Relaxed structures from a DFT study of an adlayer of BH on W(110)

They can include metastable forms and reference structures, such as a clean host or a free molecule. Learned potentials proposed many of the starting structures, and made any amorphous part.

A slab (B9H9W64), relaxed in rev-vdW-DF2 with the first 32 atoms held:
82
Lattice="10.9878 0 0 -3.6626 10.3594 0 0 0 22.5" pbc="T T F"
W 0 0 6
W 2.747 0 6
W 5.494 0 6
W 8.241 0 6
W -0.916 2.59 6
W 1.831 2.59 6
W 4.578 2.59 6
W 7.325 2.59 6
W -1.831 5.18 6
W 0.916 5.18 6
W 3.663 5.18 6
W 6.41 5.18 6
W -2.747 7.769 6
W 0 7.769 6
W 2.747 7.769 6
W 5.494 7.769 6
W 0.916 1.295 8.243
W 3.663 1.295 8.243
W 6.41 1.295 8.243
W 9.156 1.295 8.243
W 0 3.885 8.243
W 2.747 3.885 8.243
W 5.494 3.885 8.243
W 8.241 3.885 8.243
W -0.916 6.475 8.243
W 1.831 6.475 8.243
W 4.578 6.475 8.243
W 7.325 6.475 8.243
W -1.831 9.064 8.243
W 0.916 9.064 8.243
W 3.663 9.064 8.243
W 6.41 9.064 8.243
W -0.914 2.595 10.489
W 1.824 2.594 10.464
W 4.587 2.604 10.494
W 7.316 2.599 10.471
W -1.825 5.183 10.502
W 0.904 5.17 10.492
W 3.666 5.179 10.514
W 6.402 5.167 10.494
W -2.739 7.771 10.469
W 0.007 7.767 10.488
W 2.752 7.784 10.492
W 5.49 7.769 10.466
W -3.661 10.358 10.495
W -0.912 10.355 10.472
W 1.827 10.351 10.498
W 4.578 10.353 10.487
W 3.602 1.322 12.629
W 7.286 6.517 12.636
W 0.916 1.31 12.68
W 6.446 1.274 12.672
W 9.105 1.333 12.694
W 0.012 3.871 12.721
W 2.75 3.881 12.699
W 8.237 3.857 12.695
W 4.597 6.449 12.71
W 1.772 6.521 12.686
W -1.756 9.016 12.663
W 3.691 9.04 12.717
W 6.403 9.047 12.677
W -0.942 6.456 12.759
W 0.934 9.107 12.775
W 5.53 3.831 12.854
B 4.995 0.445 14.204
B 10.354 0.437 14.215
B 4.993 2.096 14.231
B 1.32 4.927 14.163
B 8.623 5.489 14.162
B 3.124 7.469 14.163
B -3.005 9.889 14.191
B 7.004 4.998 14.329
B 2.885 5.729 14.47
H -2.03 9.212 14.637
H 9.392 1.122 14.68
H -1.454 6.108 14.77
H 1.068 9.713 14.776
H 5.087 3.165 14.855
H 0.475 4.376 14.879
H 3.379 8.464 14.858
H 6.443 4.929 15.391
H 3.295 5.431 15.562

A slab (B12H12W64), relaxed in rev-vdW-DF2 with the first 32 atoms held:
88
Lattice="10.9878 0 0 -3.6626 10.3594 0 0 0 22.5" pbc="T T F"
W 0 0 6
W 2.747 0 6
W 5.494 0 6
W 8.241 0 6
W -0.916 2.59 6
W 1.831 2.59 6
W 4.578 2.59 6
W 7.325 2.59 6
W -1.831 5.18 6
W 0.916 5.18 6
W 3.663 5.18 6
W 6.41 5.18 6
W -2.747 7.769 6
W 0 7.769 6
W 2.747 7.769 6
W 5.494 7.769 6
W 0.916 1.295 8.243
W 3.663 1.295 8.243
W 6.41 1.295 8.243
W 9.156 1.295 8.243
W 0 3.885 8.243
W 2.747 3.885 8.243
W 5.494 3.885 8.243
W 8.241 3.885 8.243
W -0.916 6.475 8.243
W 1.831 6.475 8.243
W 4.578 6.475 8.243
W 7.325 6.475 8.243
W -1.831 9.064 8.243
W 0.916 9.064 8.243
W 3.663 9.064 8.243
W 6.41 9.064 8.243
W -0.001 0.001 10.485
W 2.742 0.007 10.49
W 8.239 0 10.501
W -0.916 2.591 10.501
W 1.822 2.581 10.461
W 4.582 2.587 10.503
W 7.314 2.598 10.45
W -1.819 5.202 10.476
W 0.912 5.182 10.508
W 3.669 5.176 10.454
W 6.413 5.177 10.503
W 0.011 7.762 10.498
W 2.744 7.772 10.508
W 5.499 7.781 10.461
W 8.232 7.771 10.49
W 1.815 10.341 10.476
W 0.903 1.322 12.71
W 3.64 1.332 12.714
W 6.443 1.276 12.659
W 9.092 1.34 12.72
W 0.003 3.881 12.733
W 2.796 3.877 12.651
W 8.27 3.86 12.659
W 4.602 6.431 12.651
W -0.944 6.461 12.721
W 7.282 6.484 12.714
W -1.784 9.031 12.67
W 0.919 9.096 12.721
W 3.667 9.063 12.733
W 6.379 9.067 12.71
W 5.485 3.891 12.815
W 1.843 6.467 12.761
B 5.176 0.283 14.15
B 1.605 2.867 14.239
B 8.783 5.385 14.15
B 5.157 7.89 14.24
B -2.999 9.89 14.208
B 10.363 0.442 14.251
B 6.997 2.822 14.331
B 1.575 4.695 14.342
B 3.342 5.407 14.319
B 3.424 7.309 14.342
B 5.278 2.013 14.434
B 7.187 4.712 14.434
H -2.035 9.208 14.665
H 9.446 1.091 14.784
H -1.332 6.02 14.786
H 1.205 9.608 14.786
H 1.653 2.42 15.354
H 1.1 5.007 15.401
H 2.971 7.653 15.4
H 5.595 7.994 15.354
H 4.825 2.373 15.487
H 7.357 2.567 15.452
H 6.696 5.019 15.487
H 3.664 5.179 15.457

A slab (B12H12W64), relaxed in rev-vdW-DF2 with the first 32 atoms held:
88
Lattice="10.9878 0 0 -3.6626 10.3594 0 0 0 22.5" pbc="T T F"
W 0 0 6
W 2.747 0 6
W 5.494 0 6
W 8.241 0 6
W -0.916 2.59 6
W 1.831 2.59 6
W 4.578 2.59 6
W 7.325 2.59 6
W -1.831 5.18 6
W 0.916 5.18 6
W 3.663 5.18 6
W 6.41 5.18 6
W -2.747 7.769 6
W 0 7.769 6
W 2.747 7.769 6
W 5.494 7.769 6
W 0.916 1.295 8.243
W 3.663 1.295 8.243
W 6.41 1.295 8.243
W 9.156 1.295 8.243
W 0 3.885 8.243
W 2.747 3.885 8.243
W 5.494 3.885 8.243
W 8.241 3.885 8.243
W -0.916 6.475 8.243
W 1.831 6.475 8.243
W 4.578 6.475 8.243
W 7.325 6.475 8.243
W -1.831 9.064 8.243
W 0.916 9.064 8.243
W 3.663 9.064 8.243
W 6.41 9.064 8.243
W 0.006 0.014 10.495
W 2.76 0.013 10.494
W 1.827 2.597 10.502
W 4.583 2.583 10.502
W 7.329 2.592 10.486
W 10.069 2.588 10.486
W 0.911 5.184 10.471
W 3.65 5.167 10.494
W 6.404 5.166 10.495
W 9.151 5.181 10.487
W -2.743 7.778 10.48
W -0.004 7.767 10.474
W 2.752 7.771 10.474
W 5.491 7.761 10.48
W 1.837 10.355 10.471
W 4.584 10.357 10.487
W 0.945 1.268 12.722
W 3.675 1.309 12.675
W 6.392 1.319 12.686
W 9.19 1.274 12.735
W 0.019 3.86 12.685
W 2.737 3.869 12.674
W 5.466 3.911 12.721
W 8.209 3.905 12.736
W -0.925 6.489 12.719
W 1.864 6.452 12.684
W 4.564 6.452 12.706
W 7.388 6.495 12.725
W 3.673 9.049 12.719
W 6.348 9.043 12.725
W -1.816 9.086 12.706
W 0.884 9.086 12.684
B 6.079 5.494 14.227
B -3.328 10.045 14.228
B 7.673 0.386 14.345
B 7.805 2.243 14.338
B 9.597 2.934 14.338
B -1.26 4.791 14.346
B 0.499 5.474 14.314
B 0.529 7.398 14.324
B 2.22 8.139 14.324
B 2.249 10.063 14.314
B 6.048 7.313 14.37
B 7.69 8.225 14.37
H 0.362 0.31 15.263
H 6.044 4.864 15.259
H 8.093 0.053 15.422
H 7.445 2.55 15.444
H 9.956 2.628 15.444
H -1.68 5.124 15.423
H 0.873 5.246 15.435
H 0.083 7.634 15.416
H 2.667 7.904 15.416
H 1.877 10.292 15.436
H 5.588 7.528 15.462
H 8.148 8.007 15.462

A slab (B12H12W64), relaxed in rev-vdW-DF2 with the first 32 atoms held:
88
Lattice="10.9878 0 0 -3.6626 10.3594 0 0 0 22.5" pbc="T T F"
W 0 0 6
W 2.747 0 6
W 5.494 0 6
W 8.241 0 6
W -0.916 2.59 6
W 1.831 2.59 6
W 4.578 2.59 6
W 7.325 2.59 6
W -1.831 5.18 6
W 0.916 5.18 6
W 3.663 5.18 6
W 6.41 5.18 6
W -2.747 7.769 6
W 0 7.769 6
W 2.747 7.769 6
W 5.494 7.769 6
W 0.916 1.295 8.243
W 3.663 1.295 8.243
W 6.41 1.295 8.243
W 9.156 1.295 8.243
W 0 3.885 8.243
W 2.747 3.885 8.243
W 5.494 3.885 8.243
W 8.241 3.885 8.243
W -0.916 6.475 8.243
W 1.831 6.475 8.243
W 4.578 6.475 8.243
W 7.325 6.475 8.243
W -1.831 9.064 8.243
W 0.916 9.064 8.243
W 3.663 9.064 8.243
W 6.41 9.064 8.243
W 2.739 0.008 10.503
W 5.498 -0.001 10.457
W -0.914 2.588 10.494
W 1.841 2.603 10.472
W 4.588 2.593 10.483
W 7.328 2.599 10.483
W 0.913 5.18 10.49
W 3.656 5.171 10.481
W 6.412 5.168 10.516
W 9.148 5.163 10.474
W -2.746 7.775 10.485
W -0.001 7.777 10.453
W 2.747 7.771 10.481
W 5.497 7.769 10.509
W 7.314 10.342 10.48
W 4.586 10.352 10.507
W -0.943 6.55 12.647
W 0.84 1.339 12.672
W 3.68 1.286 12.71
W 6.35 1.295 12.663
W 9.17 1.277 12.711
W 8.293 3.85 12.731
W 0 3.892 12.707
W 2.771 3.858 12.685
W 1.826 6.476 12.725
W 4.506 6.471 12.65
W 7.395 6.474 12.725
W -1.822 9.093 12.748
W 0.89 9.084 12.666
W 5.52 3.909 12.767
W 6.445 8.993 12.781
W 3.667 9.059 12.756
B 2.157 2.343 14.142
B 7.602 2.25 14.223
B -1.468 5.076 14.213
B 5.931 5.581 14.173
B 7.625 0.439 14.334
B 0.258 5.651 14.321
B 5.887 7.27 14.299
B 0.393 7.526 14.313
B 2.15 8.185 14.346
B 2.216 10.062 14.326
B -3.309 10.216 14.257
B 2.026 0.593 14.408
H 5.707 4.532 14.817
H 2.43 3.318 14.854
H 7.635 2.814 15.284
H 9.028 4.851 15.287
H 5.782 7.926 15.305
H 7.177 10.02 15.332
H 8.07 0.174 15.42
H 0.681 5.264 15.379
H 0.054 7.769 15.444
H 2.588 7.869 15.419
H 1.846 10.308 15.445
H 2.458 0.24 15.474

A slab (B12H12W64), relaxed in rev-vdW-DF2 with the first 32 atoms held:
88
Lattice="10.9878 0 0 -3.6626 10.3594 0 0 0 22.5" pbc="T T F"
W 0 0 6
W 2.747 0 6
W 5.494 0 6
W 8.241 0 6
W -0.916 2.59 6
W 1.831 2.59 6
W 4.578 2.59 6
W 7.325 2.59 6
W -1.831 5.18 6
W 0.916 5.18 6
W 3.663 5.18 6
W 6.41 5.18 6
W -2.747 7.769 6
W 0 7.769 6
W 2.747 7.769 6
W 5.494 7.769 6
W 0.916 1.295 8.243
W 3.663 1.295 8.243
W 6.41 1.295 8.243
W 9.156 1.295 8.243
W 0 3.885 8.243
W 2.747 3.885 8.243
W 5.494 3.885 8.243
W 8.241 3.885 8.243
W -0.916 6.475 8.243
W 1.831 6.475 8.243
W 4.578 6.475 8.243
W 7.325 6.475 8.243
W -1.831 9.064 8.243
W 0.916 9.064 8.243
W 3.663 9.064 8.243
W 6.41 9.064 8.243
W 8.239 0.009 10.48
W 10.979 0.006 10.476
W 1.83 2.589 10.491
W 4.577 2.589 10.497
W 7.326 2.589 10.48
W 10.063 2.589 10.48
W -1.825 5.197 10.493
W 0.922 5.18 10.473
W 3.675 5.171 10.492
W 6.41 5.181 10.497
W -2.746 7.783 10.487
W 0.012 7.761 10.489
W 2.748 7.763 10.473
W 5.495 7.771 10.491
W 1.817 10.347 10.493
W -0.928 10.354 10.487
W -1.864 9.088 12.621
W 0.924 1.284 12.683
W 3.655 1.289 12.704
W 6.472 1.282 12.714
W 9.196 1.267 12.736
W 8.274 3.83 12.714
W -0.024 3.948 12.691
W 2.763 3.87 12.74
W -0.938 6.501 12.716
W 1.811 6.489 12.688
W 4.598 6.464 12.74
W 7.328 6.483 12.702
W 0.883 9.078 12.715
W 3.596 9.066 12.691
W 6.423 9.06 12.683
W 5.492 3.886 12.773
B 5.095 0.33 14.234
B -0.482 2.407 14.237
B 8.713 5.445 14.233
B 4.894 10.012 14.237
B 1.238 2.999 14.327
B 1.407 4.867 14.344
B 3.159 5.536 14.336
B 3.205 7.411 14.344
B 4.91 8.192 14.328
B 5.136 2.141 14.361
B 6.868 2.913 14.372
B 7.02 4.803 14.361
H -1.642 5.652 15.243
H 1.451 10.028 15.246
H 8.552 0.179 15.318
H 10.005 2.236 15.316
H 1.623 2.642 15.412
H 3.557 5.255 15.437
H 5.376 7.947 15.412
H 4.732 2.399 15.466
H 7.269 2.631 15.469
H 1.025 5.143 15.451
H 6.643 5.099 15.467
H 2.817 7.68 15.451

A slab (B16H16W64), relaxed in rev-vdW-DF2 with the first 32 atoms held:
96
Lattice="10.9878 0 0 -3.6626 10.3594 0 0 0 22.5" pbc="T T F"
W 0 0 6
W 2.747 0 6
W 5.494 0 6
W 8.241 0 6
W -0.916 2.59 6
W 1.831 2.59 6
W 4.578 2.59 6
W 7.325 2.59 6
W -1.831 5.18 6
W 0.916 5.18 6
W 3.663 5.18 6
W 6.41 5.18 6
W -2.747 7.769 6
W 0 7.769 6
W 2.747 7.769 6
W 5.494 7.769 6
W 0.916 1.295 8.243
W 3.663 1.295 8.243
W 6.41 1.295 8.243
W 9.156 1.295 8.243
W 0 3.885 8.243
W 2.747 3.885 8.243
W 5.494 3.885 8.243
W 8.241 3.885 8.243
W -0.916 6.475 8.243
W 1.831 6.475 8.243
W 4.578 6.475 8.243
W 7.325 6.475 8.243
W -1.831 9.064 8.243
W 0.916 9.064 8.243
W 3.663 9.064 8.243
W 6.41 9.064 8.243
W -0.001 0.001 10.47
W 5.492 0.001 10.471
W -0.912 2.588 10.494
W 1.83 2.591 10.471
W 4.582 2.588 10.494
W 7.324 2.591 10.471
W -1.833 5.181 10.471
W 0.919 5.178 10.494
W 3.661 5.181 10.47
W 6.413 5.178 10.494
W -2.744 7.768 10.494
W -0.001 7.771 10.471
W 2.75 7.767 10.494
W 5.492 7.771 10.47
W -0.912 10.357 10.494
W 4.581 10.357 10.494
W 0.899 1.307 12.699
W 3.679 1.283 12.745
W 6.392 1.307 12.699
W 9.174 1.283 12.745
W 0.017 3.873 12.744
W 2.73 3.897 12.699
W 5.511 3.873 12.745
W 8.223 3.897 12.699
W -0.933 6.487 12.699
W 1.848 6.463 12.744
W 4.561 6.487 12.699
W 7.342 6.462 12.745
W -1.815 9.052 12.745
W 0.898 9.076 12.699
W 3.68 9.053 12.745
W 6.392 9.077 12.698
B 2.252 2.293 14.333
B 7.745 2.293 14.333
B -1.41 4.881 14.333
B 4.083 4.883 14.333
B 0.421 7.471 14.333
B 5.912 7.475 14.332
B -3.245 10.065 14.332
B 2.251 10.062 14.333
B 2.167 0.41 14.367
B 7.663 0.409 14.367
B 4.001 2.998 14.367
B 9.496 2.997 14.366
B 0.339 5.588 14.366
B 5.831 5.589 14.367
B 2.171 8.177 14.366
B 7.663 8.178 14.365
H 2.614 0.093 15.437
H 8.108 0.094 15.438
H 4.447 2.683 15.437
H 9.941 2.682 15.437
H 0.784 5.273 15.437
H 6.278 5.274 15.437
H 2.616 7.862 15.437
H 8.109 7.862 15.435
H 1.891 2.548 15.455
H 7.386 2.548 15.456
H -1.771 5.136 15.455
H 3.722 5.136 15.456
H 0.062 7.726 15.456
H 5.552 7.729 15.455
H -3.606 10.317 15.455
H 1.891 10.316 15.455

A slab (B16H16W64), relaxed in rev-vdW-DF2 with the first 32 atoms held:
96
Lattice="10.9878 0 0 -3.6626 10.3594 0 0 0 22.5" pbc="T T F"
W 0 0 6
W 2.747 0 6
W 5.494 0 6
W 8.241 0 6
W -0.916 2.59 6
W 1.831 2.59 6
W 4.578 2.59 6
W 7.325 2.59 6
W -1.831 5.18 6
W 0.916 5.18 6
W 3.663 5.18 6
W 6.41 5.18 6
W -2.747 7.769 6
W 0 7.769 6
W 2.747 7.769 6
W 5.494 7.769 6
W 0.916 1.295 8.243
W 3.663 1.295 8.243
W 6.41 1.295 8.243
W 9.156 1.295 8.243
W 0 3.885 8.243
W 2.747 3.885 8.243
W 5.494 3.885 8.243
W 8.241 3.885 8.243
W -0.916 6.475 8.243
W 1.831 6.475 8.243
W 4.578 6.475 8.243
W 7.325 6.475 8.243
W -1.831 9.064 8.243
W 0.916 9.064 8.243
W 3.663 9.064 8.243
W 6.41 9.064 8.243
W 2.748 -0.001 10.471
W 5.49 0.003 10.495
W 8.242 -0.001 10.471
W 10.984 0.003 10.494
W -0.915 2.589 10.471
W 1.828 2.593 10.495
W 4.579 2.589 10.471
W 7.321 2.593 10.495
W 0.917 5.179 10.471
W 3.659 5.183 10.495
W 6.41 5.179 10.471
W 9.153 5.182 10.495
W -2.746 7.769 10.471
W -0.004 7.772 10.495
W 2.748 7.769 10.471
W 5.49 7.772 10.495
W 0.898 1.308 12.745
W 3.679 1.284 12.699
W 6.392 1.308 12.745
W 9.172 1.284 12.699
W 0.016 3.874 12.699
W 2.73 3.897 12.745
W 5.51 3.874 12.699
W 8.223 3.897 12.745
W -0.933 6.487 12.745
W 1.847 6.464 12.699
W 4.561 6.487 12.745
W 7.341 6.464 12.699
W -1.815 9.053 12.699
W 0.898 9.077 12.745
W 3.679 9.054 12.699
W 6.392 9.077 12.745
B 2.328 0.296 14.332
B 7.822 0.296 14.332
B 4.159 2.886 14.332
B 9.653 2.886 14.332
B 0.496 5.476 14.332
B 5.99 5.476 14.332
B 2.327 8.066 14.332
B 7.821 8.066 14.332
B 2.409 2.182 14.367
B 7.903 2.181 14.367
B -1.254 4.771 14.367
B 4.24 4.771 14.367
B 0.577 7.361 14.367
B 6.071 7.361 14.367
B -3.085 9.951 14.367
B 2.408 9.951 14.367
H 1.962 2.498 15.437
H 7.456 2.498 15.437
H -1.7 5.087 15.437
H 3.794 5.087 15.437
H 0.131 7.677 15.437
H 5.625 7.678 15.437
H -3.532 10.268 15.437
H 1.962 10.268 15.437
H 2.688 0.042 15.455
H 8.182 0.042 15.455
H 4.519 2.632 15.455
H 10.013 2.632 15.455
H 0.857 5.222 15.455
H 6.351 5.222 15.455
H 2.688 7.812 15.455
H 8.182 7.812 15.455

A slab (B16H16W64), relaxed in rev-vdW-DF2 with the first 32 atoms held:
96
Lattice="10.9878 0 0 -3.6626 10.3594 0 0 0 22.5" pbc="T T F"
W 0 0 6
W 2.747 0 6
W 5.494 0 6
W 8.241 0 6
W -0.916 2.59 6
W 1.831 2.59 6
W 4.578 2.59 6
W 7.325 2.59 6
W -1.831 5.18 6
W 0.916 5.18 6
W 3.663 5.18 6
W 6.41 5.18 6
W -2.747 7.769 6
W 0 7.769 6
W 2.747 7.769 6
W 5.494 7.769 6
W 0.916 1.295 8.243
W 3.663 1.295 8.243
W 6.41 1.295 8.243
W 9.156 1.295 8.243
W 0 3.885 8.243
W 2.747 3.885 8.243
W 5.494 3.885 8.243
W 8.241 3.885 8.243
W -0.916 6.475 8.243
W 1.831 6.475 8.243
W 4.578 6.475 8.243
W 7.325 6.475 8.243
W -1.831 9.064 8.243
W 0.916 9.064 8.243
W 3.663 9.064 8.243
W 6.41 9.064 8.243
W 5.495 0.007 10.493
W 8.233 0.008 10.482
W 1.821 2.572 10.471
W 4.565 2.59 10.479
W 7.313 2.588 10.483
W 10.064 2.585 10.467
W -1.823 5.185 10.466
W 0.928 5.181 10.484
W 3.676 5.179 10.478
W 6.42 5.198 10.472
W -2.747 7.777 10.495
W 0.008 7.761 10.482
W 2.746 7.763 10.494
W 5.497 7.78 10.487
W -0.919 10.349 10.488
W 7.325 10.352 10.494
W 0.909 1.285 12.732
W 3.654 1.295 12.723
W 9.121 1.314 12.714
W 2.727 3.826 12.688
W -0.039 3.892 12.703
W 5.514 3.943 12.689
W 8.279 3.878 12.701
W -0.88 6.455 12.713
W 4.588 6.473 12.722
W 7.332 6.484 12.733
W 0.946 8.987 12.709
W 6.408 9.04 12.742
W -1.831 9.089 12.743
W 3.631 9.141 12.711
W 6.356 1.339 12.765
W 1.885 6.431 12.766
B 5.086 0.138 14.265
B 10.483 0.346 14.337
B -0.481 2.224 14.347
B 4.274 2.966 14.273
B 7.013 2.967 14.287
B 1.234 4.799 14.288
B 3.968 4.804 14.273
B 8.728 5.541 14.345
B -2.238 7.42 14.338
B 3.162 7.625 14.266
B 1.173 3.01 14.391
B 7.072 4.756 14.392
B -0.492 8.088 14.354
B 4.885 8.186 14.361
B -0.302 9.94 14.361
B 5.074 10.039 14.355
H 5.599 0.325 15.335
H 6.978 2.389 15.338
H 1.265 5.38 15.338
H 2.644 7.441 15.334
H 10.877 0.082 15.444
H 10.092 2.487 15.446
H 4.307 2.589 15.41
H 3.932 5.178 15.411
H -1.849 5.281 15.447
H -2.636 7.685 15.444
H 1.618 2.745 15.475
H 6.624 5.024 15.474
H -0.105 7.782 15.452
H 5.257 7.853 15.456
H -0.675 10.278 15.455
H 4.684 10.346 15.451

A slab (B19H19W64), relaxed in rev-vdW-DF2 with the first 32 atoms held:
102
Lattice="10.9878 0 0 -3.6626 10.3594 0 0 0 22.5" pbc="T T F"
W 0 0 6
W 2.747 0 6
W 5.494 0 6
W 8.241 0 6
W -0.916 2.59 6
W 1.831 2.59 6
W 4.578 2.59 6
W 7.325 2.59 6
W -1.831 5.18 6
W 0.916 5.18 6
W 3.663 5.18 6
W 6.41 5.18 6
W -2.747 7.769 6
W 0 7.769 6
W 2.747 7.769 6
W 5.494 7.769 6
W 0.916 1.295 8.243
W 3.663 1.295 8.243
W 6.41 1.295 8.243
W 9.156 1.295 8.243
W 0 3.885 8.243
W 2.747 3.885 8.243
W 5.494 3.885 8.243
W 8.241 3.885 8.243
W -0.916 6.475 8.243
W 1.831 6.475 8.243
W 4.578 6.475 8.243
W 7.325 6.475 8.243
W -1.831 9.064 8.243
W 0.916 9.064 8.243
W 3.663 9.064 8.243
W 6.41 9.064 8.243
W 0.002 0.004 10.447
W 5.487 0.005 10.412
W 3.659 5.176 10.447
W 5.486 7.775 10.437
W 8.232 0.018 10.496
W 1.832 2.589 10.457
W 4.579 2.595 10.492
W 7.325 2.611 10.455
W 10.055 2.607 10.547
W 0.894 5.19 10.547
W 6.403 5.175 10.511
W 9.141 5.191 10.528
W -2.744 7.777 10.511
W -0.02 7.762 10.455
W 2.727 7.772 10.496
W -0.92 10.357 10.492
W 6.404 1.282 12.603
W 4.536 6.501 12.628
W 0.926 9.075 12.604
W 6.37 9.095 12.628
W 0.957 1.221 12.662
W 2.83 3.871 12.662
W 3.619 9.095 12.735
W 3.657 1.299 12.776
W 9.133 1.324 12.787
W 5.506 3.922 12.818
W 8.24 3.907 12.804
W -0.937 6.469 12.804
W 1.796 6.487 12.787
W 7.204 6.56 12.774
W -1.863 9.041 12.818
W 0.112 3.805 12.85
B -1.285 4.793 14.23
B 5.257 0.167 14.254
B 10.667 0.179 14.303
B 7.189 2.393 14.274
B 1.751 2.647 14.284
B 6.878 4.946 14.336
B 3.386 5.423 14.303
B -2.371 7.406 14.337
B 0.14 7.964 14.274
B 5.122 8.032 14.273
B -0.084 1.974 14.448
B 5.327 2.011 14.387
B 1.773 4.601 14.448
B 3.433 7.299 14.385
B -0.12 9.846 14.387
B 5.251 9.869 14.385
H -0.298 4.095 14.61
H 5.762 4.51 14.726
H -2.332 8.603 14.727
B 8.352 4.653 15.243
B -1.604 6.114 15.243
B 7.602 6.278 15.211
H 7.402 2.335 15.446
H 4.906 2.369 15.448
H 2.016 2.459 15.448
H 2.904 7.666 15.397
H 0.266 7.782 15.446
H 5.38 7.849 15.436
H -0.597 10.124 15.448
H 4.728 10.246 15.396
H 1.895 10.314 15.407
H -0.514 2.293 15.517
H 1.329 4.899 15.517
H 3.744 5.268 15.45
H 7.268 10.254 15.45
H 6.973 6.722 16.128
H 8.383 3.949 16.208
H -0.93 6.319 16.209

A slab (B19H19W64), relaxed in rev-vdW-DF2 with the first 32 atoms held:
102
Lattice="10.9878 0 0 -3.6626 10.3594 0 0 0 22.5" pbc="T T F"
W 0 0 6
W 2.747 0 6
W 5.494 0 6
W 8.241 0 6
W -0.916 2.59 6
W 1.831 2.59 6
W 4.578 2.59 6
W 7.325 2.59 6
W -1.831 5.18 6
W 0.916 5.18 6
W 3.663 5.18 6
W 6.41 5.18 6
W -2.747 7.769 6
W 0 7.769 6
W 2.747 7.769 6
W 5.494 7.769 6
W 0.916 1.295 8.243
W 3.663 1.295 8.243
W 6.41 1.295 8.243
W 9.156 1.295 8.243
W 0 3.885 8.243
W 2.747 3.885 8.243
W 5.494 3.885 8.243
W 8.241 3.885 8.243
W -0.916 6.475 8.243
W 1.831 6.475 8.243
W 4.578 6.475 8.243
W 7.325 6.475 8.243
W -1.831 9.064 8.243
W 0.916 9.064 8.243
W 3.663 9.064 8.243
W 6.41 9.064 8.243
W 1.846 2.577 10.433
W 3.666 5.178 10.44
W 5.496 7.767 10.44
W -3.646 10.35 10.433
W 5.492 0.017 10.492
W 8.226 0.003 10.457
W 4.596 2.584 10.516
W 7.321 2.609 10.539
W 10.064 2.596 10.464
W 0.908 5.192 10.457
W 6.426 5.168 10.536
W 9.137 5.177 10.539
W -2.736 7.755 10.516
W -0.016 7.766 10.492
W 2.728 7.783 10.46
W -0.907 10.353 10.514
W 2.714 3.905 12.635
W 4.466 6.554 12.631
W 6.38 9.089 12.635
W 9.239 1.216 12.651
W 0.899 1.307 12.658
W 0.102 3.833 12.651
W 1.841 6.471 12.687
W 0.892 9.081 12.72
W 3.669 9.056 12.687
W 3.691 1.312 12.765
W 6.464 1.367 12.805
W -0.965 6.4 12.805
W -1.838 9.032 12.765
W 5.48 3.982 12.856
W 7.229 6.455 12.855
W 8.342 3.813 12.989
B 7.874 0.216 14.318
B 2.185 2.327 14.293
B 9.97 2.662 14.3
B 3.839 5.025 14.284
B 0.589 5.453 14.318
B 0.464 7.431 14.338
B 5.699 7.655 14.284
B 2.185 8.167 14.348
B 2.305 10.034 14.338
B -3.297 10.113 14.292
B 2.129 0.437 14.351
B 3.846 3.126 14.399
B 7.491 8.282 14.398
B 8.176 2.006 14.515
B 6.687 2.994 14.508
B -0.997 4.572 14.515
B 6.972 4.782 14.515
B 8.563 5.646 14.508
B 5.519 5.81 14.512
H -0.514 2.306 15.326
H 3.301 5.25 15.336
H 1.201 5.282 15.336
H 5.307 8.087 15.335
H 4.577 10.056 15.335
H -0.014 0.048 15.398
H 2.554 0.137 15.435
H 1.782 2.587 15.398
H 2.655 7.835 15.402
H 4.192 2.857 15.511
H 0.118 7.581 15.483
H 7.86 8.045 15.511
H 2.049 10.311 15.483
H 6.239 2.716 15.585
H 8.676 6.162 15.585
H 8.304 1.95 15.711
H -0.902 4.47 15.711
H 7.109 4.685 15.712
H 5.381 5.907 15.703
